Relaxed crystal structures

La8Hf15Ir16Pt (P-4m2), relaxed in r2SCAN:
{"group": "P-4m2", "cell": {"a": 8.907, "c": 11.195}, "sites": [["La", "4j", 0.2422, 0, 0.2558], ["La", "4k", 0.2479, 0.5, 0.2502], ["Hf", "1a", 0, 0, 0], ["Hf", "1b", 0.5, 0.5, 0], ["Hf", "1c", 0.5, 0.5, 0.5], ["Hf", "2g", 0, 0.5, 0.4879], ["Hf", "2g", 0, 0.5, 0.9897], ["Hf", "4h", 0.2519, 0.2519, 0], ["Hf", "4i", 0.2393, 0.2393, 0.5], ["Ir", "4j", 0.2554, 0, 0.874], ["Ir", "4j", 0.2574, 0, 0.6428], ["Ir", "4k", 0.2448, 0.5, 0.6257], ["Ir", "4k", 0.2531, 0.5, 0.864], ["Pt", "1d", 0, 0, 0.5]]}

La8Hf15MoIr16 (P-4m2), no spin, relaxed in r2SCAN:
{"group": "P-4m2", "cell": {"a": 9.021, "c": 10.939}, "sites": [["La", "4j", 0.2472, 0, 0.254], ["La", "4k", 0.2496, 0.5, 0.25], ["Hf", "1a", 0, 0, 0], ["Hf", "1b", 0.5, 0.5, 0], ["Hf", "1c", 0.5, 0.5, 0.5], ["Hf", "2g", 0, 0.5, 0.4952], ["Hf", "2g", 0, 0.5, 1.0002], ["Hf", "4h", 0.2495, 0.2495, 0], ["Hf", "4i", 0.2502, 0.2502, 0.5], ["Ir", "4j", 0.2498, 0, 0.8676], ["Ir", "4j", 0.2385, 0, 0.625], ["Ir", "4k", 0.2482, 0.5, 0.6295], ["Ir", "4k", 0.2498, 0.5, 0.8692], ["Mo", "1d", 0, 0, 0.5]]}

La8Hf15FeIr16 (P-4m2), relaxed in r2SCAN:
{"group": "P-4m2", "cell": {"a": 8.962, "c": 11.043}, "sites": [["La", "4j", 0.245, 0, 0.2553], ["La", "4k", 0.2496, 0.5, 0.25], ["Hf", "1a", 0, 0, 0], ["Hf", "1b", 0.5, 0.5, 0], ["Hf", "1c", 0.5, 0.5, 0.5], ["Hf", "2g", 0, 0.5, 0.4921], ["Hf", "2g", 0, 0.5, 0.9963], ["Hf", "4h", 0.2503, 0.2503, 0], ["Hf", "4i", 0.2459, 0.2459, 0.5], ["Fe", "1d", 0, 0, 0.5], ["Ir", "4j", 0.2435, 0, 0.6314], ["Ir", "4j", 0.2515, 0, 0.8695], ["Ir", "4k", 0.247, 0.5, 0.628], ["Ir", "4k", 0.2507, 0.5, 0.8671]]}

La8YbHf15Ir16 (P-4m2), relaxed in r2SCAN:
{"group": "P-4m2", "cell": {"a": 8.999, "c": 11.13}, "sites": [["La", "4j", 0.2509, 0, 0.253], ["La", "4k", 0.2468, 0.5, 0.2505], ["Yb", "1a", 0, 0, 0], ["Hf", "1b", 0.5, 0.5, 0], ["Hf", "1c", 0.5, 0.5, 0.5], ["Hf", "1d", 0, 0, 0.5], ["Hf", "2g", 0, 0.5, 0.5009], ["Hf", "2g", 0, 0.5, 0.9968], ["Hf", "4h", 0.2508, 0.2508, 0], ["Hf", "4i", 0.2506, 0.2506, 0.5], ["Ir", "4j", 0.2509, 0, 0.6286], ["Ir", "4j", 0.2637, 0, 0.8647], ["Ir", "4k", 0.2502, 0.5, 0.6306], ["Ir", "4k", 0.2521, 0.5, 0.868]]}

La8Hf15FeIr16 (P-4m2), relaxed in PBEsol:
{"group": "P-4m2", "cell": {"a": 8.896, "c": 10.919}, "sites": [["La", "4j", 0.2451, 0, 0.256], ["La", "4k", 0.2502, 0.5, 0.2499], ["Hf", "1a", 0, 0, 0], ["Hf", "1b", 0.5, 0.5, 0], ["Hf", "1c", 0.5, 0.5, 0.5], ["Hf", "2g", 0, 0.5, 0.4904], ["Hf", "2g", 0, 0.5, 0.997], ["Hf", "4h", 0.2501, 0.2501, 0], ["Hf", "4i", 0.2464, 0.2464, 0.5], ["Fe", "1d", 0, 0, 0.5], ["Ir", "4j", 0.2393, 0, 0.6297], ["Ir", "4j", 0.2514, 0, 0.8682], ["Ir", "4k", 0.2465, 0.5, 0.6279], ["Ir", "4k", 0.2505, 0.5, 0.867]]}

La8Hf15Ir16Hg (P-4m2), no spin, relaxed in r2SCAN:
{"group": "P-4m2", "cell": {"a": 8.959, "c": 11.147}, "sites": [["La", "4j", 0.2426, 0, 0.2536], ["La", "4k", 0.2471, 0.5, 0.2497], ["Hf", "1a", 0, 0, 0], ["Hf", "1b", 0.5, 0.5, 0], ["Hf", "1c", 0.5, 0.5, 0.5], ["Hf", "2g", 0, 0.5, 0.4939], ["Hf", "2g", 0, 0.5, 0.9917], ["Hf", "4h", 0.2516, 0.2516, 0], ["Hf", "4i", 0.2447, 0.2447, 0.5], ["Ir", "4j", 0.2544, 0, 0.8743], ["Ir", "4j", 0.2624, 0, 0.6423], ["Ir", "4k", 0.248, 0.5, 0.6276], ["Ir", "4k", 0.2524, 0.5, 0.8654], ["Hg", "1d", 0, 0, 0.5]]}

La8Hf15Ir16Zn (P-4m2), no spin, relaxed in r2SCAN:
{"group": "P-4m2", "cell": {"a": 8.931, "c": 11.138}, "sites": [["La", "4j", 0.241, 0, 0.2556], ["La", "4k", 0.2482, 0.5, 0.2498], ["Hf", "1a", 0, 0, 0], ["Hf", "1b", 0.5, 0.5, 0], ["Hf", "1c", 0.5, 0.5, 0.5], ["Hf", "2g", 0, 0.5, 0.4929], ["Hf", "2g", 0, 0.5, 0.9923], ["Hf", "4h", 0.2513, 0.2513, 0], ["Hf", "4i", 0.2429, 0.2429, 0.5], ["Zn", "1d", 0, 0, 0.5], ["Ir", "4j", 0.2528, 0, 0.6386], ["Ir", "4j", 0.2534, 0, 0.8728], ["Ir", "4k", 0.2469, 0.5, 0.6274], ["Ir", "4k", 0.2521, 0.5, 0.8652]]}

SrLa8Hf15Ir16 (P-4m2), relaxed in PBEsol:
{"group": "P-4m2", "cell": {"a": 8.956, "c": 11.048}, "sites": [["Sr", "1a", 0, 0, 0], ["La", "4j", 0.2552, 0, 0.2571], ["La", "4k", 0.244, 0.5, 0.2496], ["Hf", "1b", 0.5, 0.5, 0], ["Hf", "1c", 0.5, 0.5, 0.5], ["Hf", "1d", 0, 0, 0.5], ["Hf", "2g", 0, 0.5, 0.4991], ["Hf", "2g", 0, 0.5, 0.9919], ["Hf", "4h", 0.2532, 0.2532, 0], ["Hf", "4i", 0.2508, 0.2508, 0.5], ["Ir", "4j", 0.2506, 0, 0.6283], ["Ir", "4j", 0.2736, 0, 0.863], ["Ir", "4k", 0.2495, 0.5, 0.6298], ["Ir", "4k", 0.2545, 0.5, 0.8664]]}

LiLa8Hf15Ir16 (P-4m2), relaxed in PBEsol:
{"group": "P-4m2", "cell": {"a": 8.846, "c": 11.105}, "sites": [["Li", "1a", 0, 0, 0], ["La", "4j", 0.2412, 0, 0.2459], ["La", "4k", 0.2471, 0.5, 0.2495], ["Hf", "1b", 0.5, 0.5, 0], ["Hf", "1c", 0.5, 0.5, 0.5], ["Hf", "1d", 0, 0, 0.5], ["Hf", "2g", 0, 0.5, 0.0031], ["Hf", "2g", 0, 0.5, 0.5068], ["Hf", "4h", 0.2437, 0.2437, 0], ["Hf", "4i", 0.2514, 0.2514, 0.5], ["Ir", "4j", 0.2525, 0, 0.6274], ["Ir", "4j", 0.2587, 0, 0.8611], ["Ir", "4k", 0.2486, 0.5, 0.8706], ["Ir", "4k", 0.2518, 0.5, 0.6346]]}

La8Hf15Ir16Cu (P-4m2), relaxed in PBEsol:
{"group": "P-4m2", "cell": {"a": 8.832, "c": 11.089}, "sites": [["La", "4j", 0.2391, 0, 0.2569], ["La", "4k", 0.2483, 0.5, 0.2504], ["Hf", "1a", 0, 0, 0], ["Hf", "1b", 0.5, 0.5, 0], ["Hf", "1c", 0.5, 0.5, 0.5], ["Hf", "2g", 0, 0.5, 0.4909], ["Hf", "2g", 0, 0.5, 0.9904], ["Hf", "4h", 0.2517, 0.2517, 0], ["Hf", "4i", 0.241, 0.241, 0.5], ["Ir", "4j", 0.252, 0, 0.6401], ["Ir", "4j", 0.2542, 0, 0.873], ["Ir", "4k", 0.2459, 0.5, 0.6269], ["Ir", "4k", 0.2526, 0.5, 0.8637], ["Cu", "1d", 0, 0, 0.5]]}

La8Hf15Ir16Au (P-4m2), relaxed in r2SCAN:
{"group": "P-4m2", "cell": {"a": 8.928, "c": 11.181}, "sites": [["La", "4j", 0.2404, 0, 0.2556], ["La", "4k", 0.247, 0.5, 0.2499], ["Hf", "1a", 0, 0, 0], ["Hf", "1b", 0.5, 0.5, 0], ["Hf", "1c", 0.5, 0.5, 0.5], ["Hf", "2g", 0, 0.5, 0.4915], ["Hf", "2g", 0, 0.5, 0.9896], ["Hf", "4h", 0.2518, 0.2518, 0], ["Hf", "4i", 0.2418, 0.2418, 0.5], ["Ir", "4j", 0.2552, 0, 0.8748], ["Ir", "4j", 0.2614, 0, 0.6434], ["Ir", "4k", 0.2465, 0.5, 0.6266], ["Ir", "4k", 0.2531, 0.5, 0.8643], ["Au", "1d", 0, 0, 0.5]]}

La8Hf15NbIr16 (P-4m2), relaxed in r2SCAN:
{"group": "P-4m2", "cell": {"a": 9.022, "c": 10.974}, "sites": [["La", "4j", 0.2484, 0, 0.2524], ["La", "4k", 0.25, 0.5, 0.2502], ["Hf", "1a", 0, 0, 0], ["Hf", "1b", 0.5, 0.5, 0], ["Hf", "1c", 0.5, 0.5, 0.5], ["Hf", "2g", 0, 0.5, 0.0002], ["Hf", "2g", 0, 0.5, 0.4974], ["Hf", "4h", 0.2497, 0.2497, 0], ["Hf", "4i", 0.2501, 0.2501, 0.5], ["Nb", "1d", 0, 0, 0.5], ["Ir", "4j", 0.2431, 0, 0.6273], ["Ir", "4j", 0.2498, 0, 0.8685], ["Ir", "4k", 0.249, 0.5, 0.63], ["Ir", "4k", 0.2499, 0.5, 0.8694]]}

CaLa8Hf15Ir16 (P-4m2), relaxed in r2SCAN:
{"group": "P-4m2", "cell": {"a": 9.003, "c": 11.138}, "sites": [["Ca", "1a", 0, 0, 0], ["La", "4j", 0.2523, 0, 0.2544], ["La", "4k", 0.2463, 0.5, 0.2503], ["Hf", "1b", 0.5, 0.5, 0], ["Hf", "1c", 0.5, 0.5, 0.5], ["Hf", "1d", 0, 0, 0.5], ["Hf", "2g", 0, 0.5, 0.5004], ["Hf", "2g", 0, 0.5, 0.9955], ["Hf", "4h", 0.2513, 0.2513, 0], ["Hf", "4i", 0.2507, 0.2507, 0.5], ["Ir", "4j", 0.2508, 0, 0.6283], ["Ir", "4j", 0.2685, 0, 0.8635], ["Ir", "4k", 0.2499, 0.5, 0.6303], ["Ir", "4k", 0.2529, 0.5, 0.8676]]}

La8MgHf15Ir16 (P-4m2), relaxed in r2SCAN:
{"group": "P-4m2", "cell": {"a": 8.954, "c": 11.145}, "sites": [["La", "4j", 0.2451, 0, 0.2483], ["La", "4k", 0.2479, 0.5, 0.2505], ["Mg", "1a", 0, 0, 0], ["Hf", "1b", 0.5, 0.5, 0], ["Hf", "1c", 0.5, 0.5, 0.5], ["Hf", "1d", 0, 0, 0.5], ["Hf", "2g", 0, 0.5, 0.0025], ["Hf", "2g", 0, 0.5, 0.5045], ["Hf", "4h", 0.246, 0.246, 0], ["Hf", "4i", 0.251, 0.251, 0.5], ["Ir", "4j", 0.2521, 0, 0.6278], ["Ir", "4j", 0.2581, 0, 0.8627], ["Ir", "4k", 0.2492, 0.5, 0.8704], ["Ir", "4k", 0.2512, 0.5, 0.6329]]}

La8Hf15CoIr16 (P-4m2), relaxed in r2SCAN:
{"group": "P-4m2", "cell": {"a": 8.957, "c": 11.046}, "sites": [["La", "4j", 0.2428, 0, 0.2567], ["La", "4k", 0.2477, 0.5, 0.2496], ["Hf", "1a", 0, 0, 0], ["Hf", "1b", 0.5, 0.5, 0], ["Hf", "1c", 0.5, 0.5, 0.5], ["Hf", "2g", 0, 0.5, 0.4918], ["Hf", "2g", 0, 0.5, 0.9946], ["Hf", "4h", 0.2505, 0.2505, 0], ["Hf", "4i", 0.2459, 0.2459, 0.5], ["Co", "1d", 0, 0, 0.5], ["Ir", "4j", 0.2448, 0, 0.6318], ["Ir", "4j", 0.2523, 0, 0.8701], ["Ir", "4k", 0.2468, 0.5, 0.628], ["Ir", "4k", 0.2511, 0.5, 0.8664]]}
